Relaxed structures: Fd-3m NdPt2(100) on Fm-3m CdF2(110)

2 cells of NdPt2(100) on 3 of CdF2(110), with [011] along [001]; the film is strained by +4.2% and −1.7% in the plane and −1.5% along its normal. The learned potential PET-MAD placed the film on the substrate, for up to three pairs of terminations. DFT then relaxed up to 6 Å on each side of the interface, with the rest of the substrate held and the rest of the film rigid, and the same atoms of each slab alone.

The interface (30 Cd, 60 F, 12 Nd and 24 Pt atoms), relaxed in r2SCAN+rVV10:
126
Lattice="0 5.3784 0 -11.4094 0 0 0 0 43.2" pbc="T T F"
F -7.609 3.964 6.646
F -3.805 3.964 6.646
F -0.002 3.964 6.646
F -11.406 1.417 6.652
F -7.603 1.417 6.652
F -3.8 1.417 6.652
Cd -9.507 2.69 6.843
Cd -5.704 2.69 6.843
Cd -1.9 2.69 6.843
Cd -7.607 5.378 8.493
Cd -3.804 5.378 8.493
Cd -0.001 5.378 8.493
F -9.508 1.318 8.625
F -5.705 1.318 8.625
F -1.901 1.318 8.625
F -9.51 4.059 8.628
F -5.707 4.059 8.628
F -1.903 4.059 8.628
F -7.607 1.342 10.473
F -3.804 1.342 10.473
F -0.001 1.342 10.473
Cd -9.509 2.689 10.509
Cd -5.706 2.689 10.509
Cd -1.903 2.689 10.509
F -7.608 4.034 10.473
F -3.805 4.034 10.473
F -0.002 4.034 10.473
Cd -7.606 0 12.374
Cd -3.803 0 12.374
Cd 0 0 12.374
F -9.508 1.345 12.374
F -5.705 1.345 12.374
F -1.902 1.345 12.374
F -9.508 4.034 12.374
F -5.705 4.034 12.374
F -1.902 4.034 12.374
F -7.606 1.345 14.276
F -3.803 1.345 14.276
F 0 1.345 14.276
Cd -9.508 2.689 14.276
Cd -5.705 2.689 14.276
Cd -1.902 2.689 14.276
F -7.606 4.034 14.276
F -3.803 4.034 14.276
F 0 4.034 14.276
Cd -7.606 0 16.177
Cd -3.803 0 16.177
Cd 0 0 16.177
F -9.508 1.345 16.177
F -5.705 1.345 16.177
F -1.902 1.345 16.177
F -9.508 4.034 16.177
F -5.705 4.034 16.177
F -1.902 4.034 16.177
F -7.606 1.345 18.079
F -3.803 1.345 18.079
F 0 1.345 18.079
Cd -9.508 2.689 18.079
Cd -5.705 2.689 18.079
Cd -1.902 2.689 18.079
F -7.606 4.034 18.079
F -3.803 4.034 18.079
F 0 4.034 18.079
Cd -3.837 0.076 19.898
F -1.937 4.136 19.907
Cd -11.365 5.337 19.934
F -9.481 3.969 19.996
F -5.733 4.064 19.96
Cd -7.623 5.338 19.977
F -5.87 1.391 20.074
F -1.619 1.449 20.184
F -9.493 1.274 20.477
F -3.757 1.566 21.691
F -3.838 4.192 21.739
Cd -5.726 2.803 21.888
Cd -1.939 2.897 21.874
F -0.088 4.089 21.854
Cd -9.565 2.933 22.042
F -7.559 4.1 22.018
F -5.996 0.776 22.864
Cd -3.997 0.196 23.485
F -8.182 1.935 23.595
F -10.875 1.77 23.706
F -2.254 1.518 23.893
F -9.723 4.225 23.93
F -2.2 4.152 23.856
F -4.897 3.565 24.013
Cd -7.249 5.139 24.402
Cd -0.435 0.013 24.846
Nd -9.398 2.492 25.433
F -4.935 1.345 25.514
Nd -3.243 2.863 25.561
Pt -7.808 4.587 26.901
Pt -10.584 4.707 27.117
Pt -5.118 4.464 27.237
Pt -1.866 4.837 27.152
Nd -6.288 1.837 27.554
Nd -0.545 2.022 28.006
Pt -9.025 0.6 28.897
Pt -3.498 0.594 28.911
Pt -9.086 3.255 28.852
Pt -3.305 3.274 28.851
Nd -6.301 4.598 29.859
Nd -0.541 4.659 29.943
Pt -2.002 1.944 30.796
Pt -10.547 1.958 30.775
Pt -7.685 1.973 30.797
Pt -4.858 1.991 30.766
Nd -9.117 4.656 31.715
Nd -3.412 4.656 31.715
Pt -6.264 0.625 32.681
Pt -0.559 0.625 32.681
Pt -6.267 3.297 32.689
Pt -0.562 3.297 32.689
Nd -9.117 1.97 33.751
Nd -3.412 1.97 33.751
Pt -10.569 4.653 34.571
Pt -7.661 4.657 34.575
Pt -4.864 4.653 34.571
Pt -1.956 4.657 34.575
Nd -6.269 1.976 36.019
Nd -0.564 1.976 36.019
Pt -9.118 0.689 36.377
Pt -3.414 0.689 36.377
Pt -9.117 3.267 36.388
Pt -3.412 3.267 36.388

The strained slab of Fd-3m NdPt2(100) alone (12 Nd and 24 Pt atoms), relaxed in r2SCAN+rVV10:
36
Lattice="0 5.3784 0 -11.4094 0 0 0 0 24" pbc="T T F"
Nd -3.416 1.689 7.027
Nd -9.121 2.196 7.026
Pt -10.639 4.623 7.873
Pt -7.592 4.614 7.875
Pt -4.937 4.654 7.874
Pt -1.885 4.66 7.874
Nd -6.27 1.946 8.828
Nd -0.561 1.949 8.829
Pt -9.114 0.674 9.636
Pt -3.409 3.203 9.62
Pt -3.413 0.529 9.77
Pt -9.118 3.347 9.756
Nd -6.263 4.636 10.721
Nd -0.556 4.637 10.721
Pt -10.533 1.939 11.641
Pt -7.698 1.938 11.641
Pt -4.828 1.961 11.639
Pt -1.994 1.959 11.64
Nd -9.115 4.638 12.561
Nd -3.41 4.638 12.561
Pt -6.262 0.607 13.527
Pt -0.557 0.607 13.527
Pt -6.264 3.279 13.535
Pt -0.56 3.279 13.535
Nd -9.114 1.952 14.597
Nd -3.41 1.952 14.597
Pt -10.567 4.635 15.416
Pt -7.659 4.639 15.421
Pt -4.862 4.635 15.416
Pt -1.954 4.639 15.421
Nd -6.266 1.958 16.864
Nd -0.562 1.958 16.864
Pt -9.116 0.67 17.223
Pt -3.411 0.67 17.223
Pt -9.114 3.249 17.233
Pt -3.41 3.249 17.233

The interface (30 Cd, 60 F, 12 Nd and 24 Pt atoms), relaxed in r2SCAN+rVV10:
126
Lattice="0 5.3784 0 -11.4094 0 0 0 0 43.2" pbc="T T F"
F -7.609 3.964 6.545
F -3.805 3.964 6.545
F -0.002 3.964 6.545
F -11.406 1.417 6.552
F -7.603 1.417 6.552
F -3.8 1.417 6.552
Cd -9.507 2.69 6.743
Cd -5.704 2.69 6.743
Cd -1.9 2.69 6.743
Cd -7.607 5.378 8.393
Cd -3.804 5.378 8.393
Cd -0.001 5.378 8.393
F -9.508 1.318 8.525
F -5.705 1.318 8.525
F -1.901 1.318 8.525
F -9.51 4.059 8.528
F -5.707 4.059 8.528
F -1.903 4.059 8.528
F -7.607 1.342 10.373
F -3.804 1.342 10.373
F -0.001 1.342 10.373
Cd -9.509 2.689 10.409
Cd -5.706 2.689 10.409
Cd -1.903 2.689 10.409
F -7.608 4.034 10.373
F -3.805 4.034 10.373
F -0.002 4.034 10.373
Cd -7.606 0 12.274
Cd -3.803 0 12.274
Cd 0 0 12.274
F -9.508 1.345 12.274
F -5.705 1.345 12.274
F -1.902 1.345 12.274
F -9.508 4.034 12.274
F -5.705 4.034 12.274
F -1.902 4.034 12.274
F -7.606 1.345 14.176
F -3.803 1.345 14.176
F 0 1.345 14.176
Cd -9.508 2.689 14.176
Cd -5.705 2.689 14.176
Cd -1.902 2.689 14.176
F -7.606 4.034 14.176
F -3.803 4.034 14.176
F 0 4.034 14.176
Cd -7.606 0 16.077
Cd -3.803 0 16.077
Cd 0 0 16.077
F -9.508 1.345 16.077
F -5.705 1.345 16.077
F -1.902 1.345 16.077
F -9.508 4.034 16.077
F -5.705 4.034 16.077
F -1.902 4.034 16.077
F -7.606 1.345 17.979
F -3.803 1.345 17.979
F 0 1.345 17.979
Cd -9.508 2.689 17.979
Cd -5.705 2.689 17.979
Cd -1.902 2.689 17.979
F -7.606 4.034 17.979
F -3.803 4.034 17.979
F 0 4.034 17.979
F -9.55 1.291 19.793
F -9.554 4.033 19.816
Cd -7.601 5.355 19.832
F -5.725 1.304 19.858
F -1.929 1.334 19.887
F -5.638 3.984 19.947
Cd -0.065 5.36 19.85
F -1.984 4.007 19.97
Cd -3.819 5.368 19.983
Cd -9.551 2.645 21.608
F -7.722 1.333 21.666
F -0.013 1.366 21.705
F -7.698 4.011 21.663
F -3.856 1.355 21.792
Cd -5.726 2.579 21.785
F -11.394 3.989 21.759
Cd -2.002 2.658 21.866
F -3.826 4.004 22.202
Cd -8.338 5.216 23.465
Cd -11.201 0.006 23.558
F -6.09 3.636 23.698
F -6.325 0.966 23.764
F -1.648 1.42 23.806
F -8.803 2.804 23.819
F -1.557 4.021 23.88
Cd -4.088 4.483 24.582
Pt -9.94 1.495 25.401
Pt -4.073 1.802 25.45
Nd -7.03 2.346 25.386
F -7.578 4.528 25.553
Nd -1.302 2.687 25.708
Pt -11.387 0.093 27.026
Pt -2.747 5.376 27.021
Pt -5.427 0.174 27.262
Pt -8.727 0.304 27.455
Nd -4.231 2.898 27.981
Nd -9.855 2.99 27.991
Pt -1.327 4.038 28.863
Pt -1.396 1.344 29.012
Pt -6.976 1.548 28.988
Pt -7.038 4.264 29.031
Nd -9.978 0.201 30.007
Nd -4.161 0.162 29.978
Pt -11.322 2.844 30.859
Pt -8.471 2.845 30.863
Pt -5.617 2.844 30.859
Pt -2.767 2.845 30.863
Nd -7.047 0.198 31.82
Nd -1.342 0.198 31.82
Pt -9.897 1.465 32.809
Pt -4.192 1.465 32.809
Pt -9.9 4.144 32.822
Pt -4.196 4.144 32.822
Nd -7.047 2.947 33.781
Nd -1.342 2.947 33.781
Pt -11.347 0.077 34.709
Pt -8.447 0.076 34.708
Pt -5.642 0.077 34.709
Pt -2.742 0.076 34.708
Nd -9.902 2.862 35.879
Nd -4.197 2.862 35.879
Pt -7.04 1.823 36.244
Pt -1.335 1.823 36.244

The strained slab of Fd-3m NdPt2(100) alone (12 Nd and 24 Pt atoms), relaxed in r2SCAN+rVV10:
36
Lattice="0 5.3784 0 -11.4094 0 0 0 0 24" pbc="T T F"
Pt -10.228 1.702 6.732
Pt -4.523 1.702 6.732
Nd -7.375 2.71 7.23
Nd -1.671 2.708 7.231
Pt -8.858 5.319 8.23
Pt -5.893 5.319 8.23
Pt -3.154 5.318 8.23
Pt -0.188 5.318 8.231
Nd -10.227 2.811 9.2
Nd -4.523 2.811 9.2
Pt -1.672 1.349 10.054
Pt -7.376 1.352 10.051
Pt -7.376 4.047 10.096
Pt -1.671 4.044 10.094
Nd -10.229 0.042 11.115
Nd -4.524 0.042 11.115
Pt -8.801 2.695 11.992
Pt -5.947 2.694 11.988
Pt -3.097 2.695 11.992
Pt -0.243 2.694 11.988
Nd -7.377 0.048 12.95
Nd -1.672 0.048 12.95
Pt -10.227 1.315 13.938
Pt -4.522 1.315 13.938
Pt -10.23 3.994 13.952
Pt -4.526 3.994 13.952
Nd -7.377 2.797 14.91
Nd -1.672 2.797 14.91
Pt -8.777 5.305 15.838
Pt -5.972 5.305 15.839
Pt -3.072 5.305 15.838
Pt -0.268 5.305 15.839
Nd -10.232 2.712 17.008
Nd -4.527 2.712 17.008
Pt -7.37 1.673 17.373
Pt -1.665 1.673 17.373

The interface (30 Cd, 60 F, 12 Nd and 24 Pt atoms), relaxed in r2SCAN+rVV10:
126
Lattice="0 5.3784 0 -11.4094 0 0 0 0 43.2" pbc="T T F"
F -11.406 1.417 6.545
F -7.603 1.417 6.545
F -3.8 1.417 6.545
F -7.609 3.964 6.538
F -3.805 3.964 6.538
F -0.002 3.964 6.538
Cd -9.507 2.69 6.736
Cd -5.704 2.69 6.736
Cd -1.9 2.69 6.736
Cd -7.607 5.378 8.386
Cd -3.804 5.378 8.386
Cd -0.001 5.378 8.386
F -9.508 1.318 8.518
F -5.705 1.318 8.518
F -1.901 1.318 8.518
F -9.51 4.059 8.521
F -5.707 4.059 8.521
F -1.903 4.059 8.521
F -7.607 1.342 10.366
F -3.804 1.342 10.366
F -0.001 1.342 10.366
Cd -9.509 2.689 10.402
Cd -5.706 2.689 10.402
Cd -1.903 2.689 10.402
F -7.608 4.034 10.366
F -3.805 4.034 10.366
F -0.002 4.034 10.366
Cd -7.606 0 12.267
Cd -3.803 0 12.267
Cd 0 0 12.267
F -9.508 1.345 12.267
F -5.705 1.345 12.267
F -1.902 1.345 12.267
F -9.508 4.034 12.267
F -5.705 4.034 12.267
F -1.902 4.034 12.267
F -7.606 1.345 14.169
F -3.803 1.345 14.169
F 0 1.345 14.169
Cd -9.508 2.689 14.169
Cd -5.705 2.689 14.169
Cd -1.902 2.689 14.169
F -7.606 4.034 14.169
F -3.803 4.034 14.169
F 0 4.034 14.169
Cd -7.606 0 16.07
Cd -3.803 0 16.07
Cd 0 0 16.07
F -9.508 1.345 16.07
F -5.705 1.345 16.07
F -1.902 1.345 16.07
F -9.508 4.034 16.07
F -5.705 4.034 16.07
F -1.902 4.034 16.07
F -7.606 1.345 17.972
F -3.803 1.345 17.972
F 0 1.345 17.972
Cd -9.508 2.689 17.972
Cd -5.705 2.689 17.972
Cd -1.902 2.689 17.972
F -7.606 4.034 17.972
F -3.803 4.034 17.972
F 0 4.034 17.972
Cd -11.407 0.001 19.89
Cd -7.608 0.001 19.854
Cd -3.797 0.002 19.854
F -9.543 1.346 19.874
F -5.703 1.345 19.868
F -1.862 1.346 19.875
F -9.543 4.036 19.873
F -5.703 4.037 19.868
F -1.863 4.036 19.873
F -7.643 1.344 21.731
F -3.761 1.345 21.731
Cd -9.522 2.693 21.746
Cd -1.88 2.693 21.746
F -7.644 4.041 21.733
F -3.76 4.041 21.732
Cd -5.701 2.693 21.766
F -11.405 1.323 21.891
F -11.405 4.064 21.889
Cd -7.494 0.005 23.599
Cd -3.906 0.005 23.599
F -5.7 1.396 23.608
F -5.7 3.994 23.605
F -9.4 1.476 23.749
F -1.998 1.476 23.747
F -9.405 3.915 23.748
F -1.995 3.916 23.746
Cd -11.402 0.005 23.802
Nd -8.766 2.697 25.67
Nd -2.612 2.697 25.672
Pt -9.937 0.009 26.21
Pt -1.426 0.008 26.213
Pt -7.174 0.006 26.284
Pt -4.189 0.007 26.287
Pt -11.385 1.343 28.056
Pt -5.681 1.341 28.084
Pt -11.384 4.049 28.055
Pt -5.68 4.051 28.084
Nd -8.539 0.007 28.789
Nd -2.821 0.007 28.794
Pt -9.986 2.696 29.926
Pt -7.079 2.698 29.943
Pt -4.281 2.696 29.942
Pt -1.373 2.698 29.926
Nd -11.384 0.009 30.801
Nd -5.681 0.009 30.788
Pt -8.531 1.352 31.769
Pt -2.826 1.352 31.769
Pt -8.533 4.039 31.771
Pt -2.829 4.039 31.771
Nd -11.387 2.699 32.757
Nd -5.682 2.699 32.757
Pt -9.935 0.009 33.736
Pt -7.136 0.003 33.743
Pt -4.23 0.009 33.736
Pt -1.431 0.003 33.743
Nd -8.54 2.694 34.613
Nd -2.835 2.694 34.613
Pt -11.384 1.401 35.594
Pt -5.68 1.401 35.594
Pt -11.376 3.989 35.59
Pt -5.671 3.989 35.59
Nd -8.533 0.004 36.535
Nd -2.828 0.004 36.535

The strained slab of Fd-3m NdPt2(100) alone (12 Nd and 24 Pt atoms), relaxed in r2SCAN+rVV10:
36
Lattice="0 5.3784 0 -11.4094 0 0 0 0 24" pbc="T T F"
Pt -9.874 0.011 6.927
Pt -7.193 0.01 6.93
Pt -4.169 0.011 6.927
Pt -1.488 0.01 6.93
Nd -8.536 2.701 7.364
Nd -2.832 2.701 7.364
Pt -11.385 1.343 8.683
Pt -5.68 1.343 8.683
Pt -11.383 4.052 8.679
Pt -5.678 4.052 8.679
Nd -8.533 0.011 9.553
Nd -2.828 0.011 9.553
Pt -9.969 2.7 10.537
Pt -7.093 2.701 10.537
Pt -4.264 2.7 10.537
Pt -1.388 2.701 10.537
Nd -11.385 0.011 11.461
Nd -5.68 0.011 11.461
Pt -8.529 1.355 12.418
Pt -2.825 1.355 12.418
Pt -8.532 4.042 12.42
Pt -2.827 4.042 12.42
Nd -11.385 2.702 13.406
Nd -5.681 2.702 13.406
Pt -9.934 0.012 14.386
Pt -7.134 0.006 14.393
Pt -4.229 0.012 14.386
Pt -1.43 0.006 14.393
Nd -8.538 2.697 15.262
Nd -2.833 2.697 15.262
Pt -11.383 1.404 16.243
Pt -5.678 1.404 16.243
Pt -11.375 3.992 16.239
Pt -5.67 3.992 16.239
Nd -8.532 0.007 17.184
Nd -2.827 0.007 17.184
